Relaxed structures: Pnma Ca2Ge(001) on I-42d CuBSe2(110)

2 cells of Ca2Ge(001) on 2 of CuBSe2(110), with [100] along [1-10]; the film is strained by +0.0% and −2.1% in the plane and +0.7% along its normal. The learned potential PET-MAD placed the film on the substrate, for up to three pairs of terminations. DFT then relaxed up to 6 Å on each side of the interface, with the rest of the substrate held and the rest of the film rigid, and the same atoms of each slab alone.

The interface (20 B, 40 Ca, 20 Cu, 20 Ge and 40 Se atoms), relaxed in r2SCAN+rVV10:
140
Lattice="4.5623 5.8993 0 -7.6281 5.8993 0 0 0 53.76" pbc="T T F"
Se -0.866 0.95 6.627
Se -2.399 6.85 6.627
Se 1.321 3.395 7.281
Se -0.212 9.294 7.281
B -0.532 2.562 7.626
Cu -4.202 5.713 7.558
Cu 1.894 5.713 7.558
B -2.066 8.461 7.626
Cu -0.129 0.221 8.791
Se -1.758 3.617 8.822
Cu -1.662 6.121 8.791
Se -3.291 9.516 8.822
B -3.735 2.938 9.002
B -5.268 8.837 9.002
Se -5.447 6.767 9.209
Se 0.648 6.767 9.209
Se -4.629 3.819 10.702
Se 1.467 3.819 10.702
Cu -0.732 2.962 10.883
B -4.588 5.894 10.881
B 1.508 5.894 10.881
Cu -2.265 8.861 10.883
Se -2.596 6.506 11.016
Se 3.499 6.506 11.016
Se -5.639 6.501 12.56
Se 0.456 6.501 12.56
B 0 0 12.732
Cu -3.814 2.95 12.732
Cu 2.281 2.95 12.732
B -1.533 5.899 12.732
Se -1.615 3.823 12.904
Se -3.148 9.722 12.904
Se -0.848 0.874 14.424
Se -2.381 6.773 14.424
B -0.766 2.95 14.596
Cu -4.58 5.899 14.596
Cu 1.515 5.899 14.596
B -2.299 8.849 14.596
Se 1.222 3.551 14.768
Se -0.311 9.45 14.768
Se -1.825 3.551 16.289
Se -3.358 9.45 16.289
Cu 0 0 16.461
B -3.814 2.95 16.461
B 2.281 2.95 16.461
Cu -1.533 5.899 16.461
Se -5.429 6.773 16.633
Se 0.666 6.773 16.633
Se -4.662 3.823 18.153
Se 1.433 3.823 18.153
Cu -0.766 2.95 18.325
B -4.58 5.899 18.325
B 1.515 5.899 18.325
Cu -2.299 8.849 18.325
Se -2.592 6.501 18.497
Se 3.504 6.501 18.497
Se -5.662 6.511 20.029
Se 0.464 6.452 20.019
Cu 0.764 8.784 20.104
B -1.556 5.893 20.178
B 4.532 5.875 20.225
Cu 2.204 2.976 20.28
Se -1.659 3.82 20.294
Se -3.204 9.684 20.393
Se -2.304 6.671 21.914
Se -0.705 0.903 21.973
B -0.763 3.039 21.953
Cu -4.555 5.881 22.001
B -2.29 8.727 22.035
Se -0.346 9.4 22.079
Se 1.121 3.727 22.3
Cu 1.451 6.28 22.255
B 0.93 8.267 23.097
Cu -5.912 7.618 23.326
Se -1.945 3.291 23.64
Se -3.191 9.23 23.932
Se -4.704 5.935 24.413
Se 0.309 6.893 24.379
Cu -2.444 5.194 25.046
B -4.45 7.869 24.958
Ca 1.558 4.524 25.277
Ca -1.765 7.956 26.119
Ca -2.688 2.542 26.599
Ca -6.8 5.687 26.617
Ge -1.053 5.079 26.926
Ge -4.769 8.312 26.87
Ca -3.491 5.929 28.231
Ca 0.433 3.073 28.327
Ge -0.71 9.511 28.427
Ge 3.204 6.59 28.503
Ca 0.031 6.538 29.216
Ca -3.734 9.562 29.247
Ca -2.274 3.54 30.371
Ca -6.107 6.484 30.464
Ge 0.849 3.643 31.142
Ge -2.965 6.592 31.142
Ca 2.694 6.038 31.388
Ca -1.12 8.988 31.388
Ca -0.632 5.666 32.769
Ca -4.446 8.615 32.769
Ge 1.214 8.058 33.013
Ge -2.6 11.008 33.013
Ca -0.211 2.267 33.706
Ca -4.025 5.217 33.706
Ca 2.071 5.213 34.981
Ca -1.743 8.163 34.981
Ge -1.067 5.108 35.671
Ge -4.881 8.057 35.671
Ca -2.916 2.714 35.916
Ca -6.73 5.664 35.916
Ca 0.411 3.087 37.301
Ca -3.403 6.037 37.301
Ge 3.129 6.592 37.544
Ge -0.685 9.542 37.544
Ca -0.008 6.488 38.236
Ca -3.822 9.438 38.236
Ca -2.291 3.539 39.512
Ca -6.105 6.489 39.512
Ge 0.849 3.643 40.202
Ge -2.965 6.592 40.202
Ca 2.694 6.038 40.447
Ca -1.12 8.988 40.447
Ca -0.632 5.666 41.829
Ca -4.446 8.615 41.829
Ge 1.214 8.058 42.073
Ge -2.6 11.008 42.073
Ca -0.234 2.239 42.773
Ca -4.049 5.188 42.773
Ca 2.043 5.182 44.035
Ca -1.771 8.132 44.035
Ge -1.041 5.141 44.804
Ge -4.855 8.091 44.804
Ca -2.871 2.773 44.939
Ca -6.685 5.723 44.939
Ca 0.312 2.947 46.447
Ca -3.503 5.897 46.447
Ge 3.075 6.521 46.462
Ge -0.739 9.471 46.462
Ca 0.238 6.79 47.163
Ca -3.577 9.739 47.163

The strained slab of Pnma Ca2Ge(001) alone (40 Ca and 20 Ge atoms), relaxed in r2SCAN+rVV10:
60
Lattice="4.5623 5.8993 0 -7.6281 5.8993 0 0 0 34.56" pbc="T T F"
Ca 1.767 4.884 6.736
Ca -2.047 7.833 6.736
Ca -2.886 2.808 7.435
Ge -1.072 5.152 7.416
Ca -6.7 5.758 7.435
Ge -4.886 8.101 7.416
Ca 0.314 3.003 8.952
Ca -3.5 5.953 8.952
Ge 3.045 6.537 9.079
Ge -0.769 9.486 9.079
Ca -0.035 6.494 9.843
Ca -3.85 9.444 9.843
Ca -2.322 3.532 11.134
Ca -6.136 6.482 11.134
Ge 0.795 3.618 11.815
Ge -3.019 6.568 11.815
Ca 2.64 6.014 12.06
Ca -1.174 8.963 12.06
Ca -0.686 5.641 13.441
Ca -4.5 8.591 13.441
Ge 1.16 8.034 13.686
Ge -2.654 10.983 13.686
Ca -0.265 2.243 14.378
Ca -4.079 5.192 14.378
Ca 2.017 5.189 15.653
Ca -1.797 8.138 15.653
Ge -1.121 5.083 16.344
Ge -4.935 8.033 16.344
Ca -2.97 2.69 16.589
Ca -6.784 5.639 16.589
Ca 0.357 3.062 17.973
Ca -3.457 6.012 17.973
Ge 3.075 6.568 18.216
Ge -0.739 9.517 18.216
Ca -0.062 6.464 18.908
Ca -3.876 9.413 18.908
Ca -2.345 3.515 20.184
Ca -6.159 6.465 20.184
Ge 0.795 3.618 20.874
Ge -3.019 6.568 20.874
Ca 2.64 6.014 21.12
Ca -1.174 8.963 21.12
Ca -0.686 5.641 22.501
Ca -4.5 8.591 22.501
Ge 1.16 8.034 22.745
Ge -2.654 10.983 22.745
Ca -0.288 2.215 23.446
Ca -4.102 5.164 23.446
Ca 1.989 5.158 24.708
Ca -1.825 8.108 24.708
Ge -1.095 5.117 25.476
Ge -4.909 8.066 25.476
Ca -2.925 2.749 25.611
Ca -6.739 5.699 25.611
Ca 0.258 2.923 27.119
Ca -3.556 5.872 27.119
Ge 3.021 6.497 27.134
Ge -0.793 9.447 27.134
Ca 0.184 6.765 27.835
Ca -3.63 9.715 27.835
